Relaxed structures: P6/mmm YSi2(10-11) on P-4m2 InGaSb2(100) [zincblende (110)]

4 cells of YSi2(10-11) on 3 of InGaSb2(100), with [1-210] along [011]; the film is strained by +3.1% and −4.4% in the plane and +1.8% along its normal. The learned potential PET-MAD placed the film on the substrate, for up to three pairs of terminations. DFT then relaxed up to 6 Å on each side of the interface, with the rest of the substrate held and the rest of the film rigid, and the same atoms of each slab alone.

The strained slab of P6/mmm YSi2(10-11) alone (40 Si and 20 Y atoms), relaxed in r2SCAN+rVV10:
60
Lattice="4.4447 6.3882 0 -8.8893 6.3882 0 0 0 25.6" pbc="T T F"
Si 0.005 0.312 6.962
Si 2.227 3.506 6.962
Si -3.328 5.103 6.962
Si -1.106 8.297 6.962
Si -3.51 2.849 7.586
Y -0.608 3.159 7.645
Y -6.164 4.756 7.645
Si -1.288 6.043 7.585
Y 1.614 6.353 7.645
Si -6.844 7.64 7.584
Y -3.942 7.95 7.645
Si -4.621 10.835 7.584
Si -2.538 2.134 9.686
Si -0.315 5.328 9.686
Si -5.871 6.925 9.685
Si -3.649 10.119 9.685
Y 0.122 0.213 10.135
Y 2.344 3.407 10.135
Y -3.212 5.004 10.135
Y -0.99 8.198 10.135
Si -0.62 3.158 10.56
Si -6.176 4.755 10.56
Si 1.602 6.352 10.56
Si -3.953 7.949 10.56
Si 0.682 2.18 12.335
Si -4.874 3.778 12.335
Si 2.904 5.375 12.335
Si -2.651 6.972 12.335
Y -2.306 1.936 12.803
Y -0.084 5.13 12.803
Y -5.64 6.728 12.803
Y -3.417 9.922 12.803
Si -3.065 4.884 13.269
Si -8.62 6.481 13.269
Si -0.842 8.078 13.269
Si -6.398 9.675 13.269
Si -1.752 3.909 14.99
Si -7.308 5.506 14.99
Si 0.471 7.103 14.99
Si -5.085 8.7 14.99
Y 0.834 2.058 15.476
Y -4.721 3.655 15.476
Y 3.057 5.253 15.476
Y -2.499 6.85 15.476
Si -2.082 1.755 15.883
Si 0.141 4.949 15.883
Si -5.415 6.546 15.883
Si -3.193 9.74 15.883
Si -1.063 1.001 17.923
Y -1.811 3.938 17.924
Si 1.159 4.195 17.923
Y -7.367 5.535 17.924
Si -4.397 5.792 17.923
Y 0.411 7.132 17.924
Y -5.145 8.729 17.924
Si -2.175 8.986 17.923
Si 0.933 1.972 18.658
Si -4.623 3.569 18.658
Si 3.155 5.166 18.658
Si -2.401 6.763 18.658

The interface (15 Ga, 15 In, 30 Sb, 40 Si and 20 Y atoms), relaxed in r2SCAN+rVV10:
120
Lattice="4.4447 6.3882 0 -8.8893 6.3882 0 0 0 48" pbc="T T F"
Sb -0.003 1.559 6.783
Sb -4.447 7.947 6.783
Sb -0.003 7.947 6.783
Ga -2.225 2.757 7.643
Ga -6.67 9.146 7.643
Ga -2.225 9.146 7.643
In 0.003 0.08 9.216
In -4.442 6.468 9.216
In 0.003 6.468 9.216
Sb -2.223 4.736 9.376
Sb 2.222 4.736 9.376
Sb -2.223 11.124 9.376
Sb 0 1.708 11.544
Ga -2.222 3.194 11.544
Ga 2.222 3.194 11.544
Sb -4.445 8.096 11.544
Sb 0 8.096 11.544
Ga -2.222 9.582 11.544
In 0 0 13.766
Sb -2.222 4.681 13.766
Sb 2.222 4.681 13.766
In -4.445 6.388 13.766
In 0 6.388 13.766
Sb -2.222 11.069 13.766
Sb 0 1.708 15.988
Ga -2.222 3.194 15.988
Ga 2.222 3.194 15.988
Sb -4.445 8.096 15.988
Sb 0 8.096 15.988
Ga -2.222 9.582 15.988
In 0 0 18.21
Sb -2.222 4.681 18.21
Sb 2.222 4.681 18.21
In -4.445 6.388 18.21
In 0 6.388 18.21
Sb -2.222 11.069 18.21
Sb 0 1.708 20.433
Ga -2.222 3.194 20.433
Ga 2.222 3.194 20.433
Sb -4.445 8.096 20.433
Sb 0 8.096 20.433
Ga -2.222 9.582 20.433
Sb -2.207 4.729 22.594
Sb -2.203 11.075 22.623
In -4.448 12.727 22.619
Sb 2.197 4.665 22.675
In -4.435 6.419 22.685
In 0.01 6.437 22.695
Sb -0.048 1.665 24.822
Ga -2.2 3.226 24.757
Ga -2.28 9.591 24.819
Ga 2.152 3.148 24.879
Sb -4.47 8.091 24.942
Sb 0.007 8.179 24.904
Sb -1.92 4.567 26.991
Sb -6.709 4.84 26.959
In -4.191 6.188 27.008
In -0.224 0.171 27.182
Sb 2.52 4.275 27.288
In 0.055 6.621 27.291
Si -2.334 9.853 29.246
Si -1.102 1.607 29.313
Si 1.025 4.925 29.385
Si -4.523 6.621 29.598
Y -1.896 4.627 30.121
Y -7.457 6.26 30.227
Y 0.354 7.844 30.206
Y -5.26 9.452 30.165
Si -2.579 7.715 30.34
Si 0.621 2.815 30.439
Si -4.929 4.412 30.365
Si 2.785 6.027 30.544
Si -3.679 3.537 32.205
Si -1.446 6.67 32.226
Si -7.016 8.298 32.276
Si -4.763 11.472 32.251
Y -1.068 1.629 32.793
Y 1.171 4.803 32.833
Y -4.385 6.43 32.783
Y -2.161 9.604 32.796
Si -1.836 4.571 33.229
Si -7.399 6.182 33.235
Si 0.36 7.814 33.205
Si -5.17 9.378 33.213
Si -0.497 3.603 34.966
Si -6.053 5.201 34.966
Si 1.725 6.798 34.966
Si -3.831 8.395 34.966
Y -3.485 3.359 35.434
Y -1.263 6.554 35.434
Y -6.819 8.15 35.434
Y -4.596 11.345 35.434
Si -0.91 1.516 35.9
Si 1.312 4.71 35.9
Si -4.244 6.307 35.9
Si -2.022 9.501 35.9
Si -2.931 5.332 37.621
Si -8.487 6.929 37.621
Si -0.709 8.526 37.621
Si -6.265 10.123 37.621
Y -0.345 3.481 38.108
Y -5.901 5.078 38.108
Y 1.878 6.676 38.108
Y -3.678 8.273 38.108
Si -3.261 3.178 38.514
Si -1.039 6.372 38.514
Si -6.594 7.969 38.514
Si -4.372 11.163 38.514
Y 0.343 0.57 40.555
Si -2.243 2.424 40.555
Y 2.566 3.764 40.555
Y -2.99 5.361 40.555
Si -0.02 5.618 40.555
Si -5.576 7.215 40.555
Y -0.768 8.555 40.555
Si -3.354 10.409 40.555
Si -0.246 3.395 41.289
Si -5.802 4.992 41.289
Si 1.976 6.589 41.289
Si -3.58 8.186 41.289
